Relaxed crystal structures

Pd16N (Im-3m), no spin, relaxed in r2SCAN:
{"group": "Im-3m", "cell": {"a": 7.912}, "sites": [["N", "2a", 0, 0, 0], ["Pd", "12e", 0.2569, 0, 0], ["Pd", "8c", 0.25, 0.25, 0.25], ["Pd", "12d", 0.25, 0, 0.5]]}

Pd16C (Im-3m), no spin, relaxed in r2SCAN:
{"group": "Im-3m", "cell": {"a": 7.906}, "sites": [["C", "2a", 0, 0, 0], ["Pd", "12e", 0.2556, 0, 0], ["Pd", "8c", 0.25, 0.25, 0.25], ["Pd", "12d", 0.25, 0, 0.5]]}

Pd16B3 (C2/c), relaxed in LDA:
{"group": "C2/c", "cell": {"a": 15.919, "b": 7.946, "c": 8.871, "beta": 116.75}, "sites": [["Pd", "4e", 0, 0.1184, 0.25], ["Pd", "4e", 0, 0.6319, 0.25], ["Pd", "8f", 0.0579, 0.1252, 0.0002], ["Pd", "8f", 0.0639, 0.3756, 0.5076], ["Pd", "8f", 0.1237, 0.1243, 0.7434], ["Pd", "8f", 0.1279, 0.3741, 0.2496], ["Pd", "8f", 0.1851, 0.3799, 0.9988], ["Pd", "8f", 0.1869, 0.1353, 0.4996], ["Pd", "8f", 0.2488, 0.3757, 0.7442], ["B", "4e", 0, 0.3751, 0.25], ["B", "8f", 0.1838, 0.1179, 0.9992]]}
